Relaxed point defects in ZnHfN2 (P3m1)

Each is one defect in a periodic cell, named by the atoms that it adds and removes. Nearby atoms may have rearranged, and its site needn't be the most stable one. Unless it was free, the lattice is the bulk crystal's, which may come from another functional.

One interstitial F atom (FHf18N36Zn18, charge -1), loosely relaxed in r2SCAN:
73
Lattice="9.7379 0 0 4.869 8.4333 0 0 0 10.5617" pbc="T T T"
Zn 0.003 0.001 0.013
Zn 6.484 0.007 0.011
Zn 8.115 2.793 0.007
Zn 3.248 5.605 0.011
Zn 6.476 5.629 0.006
Zn 9.755 5.631 0.001
N 6.505 3.761 1.048
N 9.732 3.763 1.049
N 4.87 6.566 1.049
N 8.121 6.553 1.049
N 11.365 6.566 1.05
N 1.569 0.91 1.127
N 4.933 0.914 1.128
N 8.118 0.941 1.051
N 3.249 3.82 1.133
Hf 3.236 1.871 2.33
Hf 6.473 1.855 2.41
Hf 9.727 1.854 2.407
Hf 4.84 4.68 2.405
Hf 8.099 4.677 2.376
Hf 11.366 4.68 2.404
Hf 6.468 7.495 2.407
Hf 9.733 7.501 2.401
Hf 12.968 7.485 2.367
N 3.24 0.01 3.361
N 1.626 2.807 3.363
N 4.86 2.81 3.366
N 8.114 2.822 3.359
N 6.497 5.618 3.358
N 9.725 5.618 3.354
N 12.981 5.641 3.382
N 11.373 8.425 3.379
N 14.588 8.425 3.378
Zn 3.246 0.046 5.303
Zn 1.661 2.789 5.305
Zn 4.834 2.791 5.305
Zn 8.119 2.836 5.284
Zn 6.517 5.609 5.283
Zn 9.715 5.609 5.279
Zn 12.984 5.64 5.306
Zn 11.375 8.422 5.303
Zn 14.589 8.422 5.302
N 8.117 0.936 6.308
N 6.509 3.76 6.295
N 9.732 3.763 6.298
N 4.868 6.567 6.309
N 8.121 6.555 6.295
N 11.371 6.57 6.313
N 1.638 0.951 6.354
N 4.86 0.953 6.351
N 3.253 3.739 6.351
Hf 6.488 1.868 7.628
Hf 9.715 1.862 7.63
Hf 4.861 4.683 7.63
Hf 11.343 4.679 7.63
Hf 6.475 7.477 7.629
Hf 9.722 7.481 7.63
Hf 8.093 4.673 7.671
Hf 12.97 7.487 7.695
Hf 3.229 1.865 7.851
N -0.001 -0.001 8.634
N 6.487 0 8.633
N 8.112 2.813 8.63
N 4.982 2.876 8.589
N 11.238 2.872 8.59
N 6.489 5.622 8.629
N 9.732 5.62 8.623
N 12.981 5.621 8.634
N 8.107 8.304 8.59
F 3.247 1.88 9.946
Zn 4.988 2.858 10.56
Zn 11.245 2.859 10.56
Zn 8.097 8.311 10.558

One interstitial F atom (FHf18N36Zn18, charge +1), loosely relaxed in r2SCAN:
73
Lattice="9.7379 0 0 4.869 8.4333 0 0 0 10.5617" pbc="T T T"
Zn 4.762 2.818 0.023
Zn 3.236 5.49 0.015
Zn 6.596 5.633 0.019
Zn 9.825 5.677 0.031
Zn 11.421 8.419 0.004
N 9.453 1.119 0.638
F 2.095 0.904 1.079
N 4.951 0.967 1.066
N 8.048 1.108 1.053
N 6.499 3.834 1.098
N 9.747 3.901 1.123
N 4.94 6.524 1.082
N 8.166 6.629 1.072
N 11.452 6.6 1.057
N 3.347 3.773 1.158
Hf 6.565 1.894 2.382
Hf 4.944 4.697 2.408
Hf 8.216 4.73 2.421
Hf 11.429 4.668 2.355
Hf 13.029 7.475 2.411
Hf 9.711 1.932 2.515
Hf 3.382 1.963 2.468
Hf 6.566 7.462 2.46
Hf 9.8 7.524 2.452
N 0.075 0.025 3.345
N 3.304 0.038 3.372
N 6.567 0.026 3.368
N 1.693 2.812 3.351
N 4.955 2.842 3.421
N 8.118 2.887 3.417
N 3.302 5.669 3.368
N 6.566 5.684 3.393
N 9.824 5.66 3.38
Zn 3.316 0.004 5.299
Zn 6.546 0.002 5.292
Zn 1.697 2.803 5.29
Zn 4.921 2.79 5.349
Zn 8.126 2.822 5.33
Zn 3.298 5.577 5.293
Zn 6.543 5.577 5.314
Zn 9.808 5.596 5.301
Zn 4.927 8.381 5.276
N 1.695 0.926 6.318
N 8.165 0.929 6.309
N 9.795 3.741 6.329
N 4.925 6.515 6.302
N 8.185 6.538 6.326
N 11.419 6.542 6.332
N 4.934 0.927 6.351
N 3.289 3.729 6.361
N 6.541 3.739 6.363
Hf 9.767 1.817 7.566
Hf 6.557 7.447 7.604
Hf 13.009 7.443 7.611
Hf 9.79 7.459 7.638
Hf 3.271 1.844 7.71
Hf 6.52 1.831 7.678
Hf 11.398 4.64 7.688
Hf 4.916 4.655 7.683
Hf 8.172 4.662 7.67
N 4.928 8.38 8.493
N 1.645 2.77 8.648
N 8.188 2.782 8.635
N 3.3 5.608 8.65
N 6.549 5.605 8.645
N 8.164 8.397 8.631
N 11.416 8.402 8.636
N 4.923 2.789 8.662
N 9.792 5.604 8.656
Zn 10.487 2.669 10.325
Zn 4.946 7.895 10.297
Zn 7.791 2.96 10.482
Zn 8.519 8.297 10.495

One interstitial F atom (FHf18N36Zn18, charge +3, atomic moments summing to 1.5 μB), loosely relaxed in r2SCAN:
73
Lattice="9.7379 0 0 4.869 8.4333 0 0 0 10.5617" pbc="T T T"
Zn 4.963 2.76 0.004
Zn 3.255 5.618 0.009
Zn 9.823 5.663 0.007
N 8.97 1.168 0.535
N 7.877 0.769 1.082
N 4.88 0.923 1.089
N 3.31 3.725 1.069
N 6.589 3.705 1.065
N 9.84 3.795 1.081
N 4.933 6.541 1.087
N 11.416 6.549 1.099
N 8.146 6.575 1.087
F 1.803 0.934 1.156
Hf 4.897 4.667 2.345
Hf 8.158 4.674 2.408
Hf 11.386 4.685 2.437
Hf 3.354 1.897 2.462
Hf 6.484 1.889 2.465
Hf 9.793 1.936 2.495
Hf 6.535 7.393 2.481
Hf 12.991 7.415 2.521
Hf 9.766 7.489 2.47
N 0.05 0.024 3.312
N 3.263 0.006 3.366
N 6.532 0.003 3.396
N 1.679 2.79 3.37
N 4.907 2.824 3.396
N 8.174 2.789 3.364
N 3.311 5.576 3.39
N 6.533 5.593 3.367
N 9.777 5.609 3.382
Zn 0.053 0.013 5.281
Zn 3.303 0.023 5.307
Zn 6.535 0.022 5.331
Zn 1.693 2.809 5.322
Zn 4.922 2.821 5.349
Zn 8.162 2.81 5.322
Zn 3.32 5.59 5.327
Zn 6.522 5.588 5.309
Zn 9.789 5.616 5.313
N 1.683 0.948 6.32
N 4.92 0.946 6.336
N 8.171 0.946 6.321
N 3.304 3.748 6.344
N 6.545 3.751 6.325
N 9.801 3.757 6.323
N 4.925 6.556 6.298
N 8.172 6.562 6.311
N 11.414 6.563 6.324
Hf 9.781 1.868 7.647
Hf 8.148 4.686 7.635
Hf 11.402 4.689 7.638
Hf 6.546 7.48 7.592
Hf 9.774 7.49 7.633
Hf 13.011 7.485 7.608
Hf 3.289 1.864 7.686
Hf 6.532 1.871 7.678
Hf 4.907 4.679 7.69
N 4.93 8.414 8.537
N 1.661 2.816 8.636
N 4.917 2.81 8.649
N 8.164 2.827 8.6
N 3.294 5.637 8.648
N 6.542 5.636 8.639
N 9.784 5.622 8.643
N 8.154 8.422 8.635
N 11.41 8.426 8.63
Zn 4.97 7.891 10.295
Zn 8.301 3.127 10.456
Zn 11.468 3.193 10.475
Zn 8.443 8.236 10.485
Zn 11.223 8.278 10.515
Zn 6.618 5.544 10.555

One interstitial F atom (FHf18N36Zn18, charge +2, atomic moments summing to 0.8 μB), loosely relaxed in r2SCAN:
73
Lattice="9.7379 0 0 4.869 8.4333 0 0 0 10.5617" pbc="T T T"
Zn 4.947 2.767 0.014
Zn 3.253 5.628 0.007
Zn 9.817 5.685 0.012
Zn 11.333 8.351 0.007
N 9.109 1.163 0.564
F 1.872 0.912 1.125
N 4.878 0.934 1.087
N 3.296 3.728 1.063
N 6.582 3.719 1.056
N 9.816 3.835 1.075
N 4.933 6.546 1.059
N 8.138 6.591 1.072
N 11.411 6.551 1.092
N 7.943 0.85 1.19
Hf 4.885 4.666 2.349
Hf 8.149 4.686 2.404
Hf 11.364 4.672 2.439
Hf 9.754 7.489 2.45
Hf 3.34 1.907 2.477
Hf 6.501 1.881 2.453
Hf 9.688 1.907 2.464
Hf 6.523 7.417 2.465
Hf 12.975 7.446 2.489
N 0.054 0.004 3.33
N 1.654 2.779 3.342
N 3.263 0.007 3.367
N 4.891 2.841 3.403
N 8.126 2.848 3.399
N 3.3 5.588 3.373
N 6.517 5.611 3.359
N 9.769 5.621 3.385
N 11.379 8.428 3.4
Zn 0.061 0.002 5.283
Zn 3.309 0.012 5.303
Zn 6.538 0.013 5.33
Zn 1.684 2.793 5.289
Zn 4.928 2.814 5.349
Zn 8.165 2.813 5.335
Zn 3.32 5.581 5.305
Zn 6.525 5.579 5.298
Zn 9.788 5.611 5.311
N 1.692 0.945 6.318
N 4.926 0.936 6.343
N 8.167 0.94 6.325
N 3.298 3.741 6.341
N 6.547 3.747 6.337
N 9.805 3.748 6.326
N 4.925 6.533 6.289
N 8.178 6.553 6.307
N 11.417 6.552 6.324
Hf 9.782 1.852 7.648
Hf 8.158 4.679 7.644
Hf 11.395 4.671 7.637
Hf 6.553 7.463 7.587
Hf 9.786 7.475 7.646
Hf 13.015 7.465 7.603
Hf 3.287 1.858 7.68
Hf 6.528 1.856 7.689
Hf 4.909 4.662 7.686
N 4.937 8.387 8.492
N 1.662 2.802 8.644
N 8.165 2.815 8.606
N 3.294 5.62 8.641
N 6.544 5.622 8.631
N 9.788 5.615 8.646
N 8.16 8.414 8.629
N 11.417 8.415 8.647
N 4.915 2.799 8.653
Zn 4.945 7.957 10.293
Zn 8.297 3.069 10.481
Zn 11.428 3.18 10.493
Zn 8.464 8.269 10.488
Zn 6.601 5.561 10.554
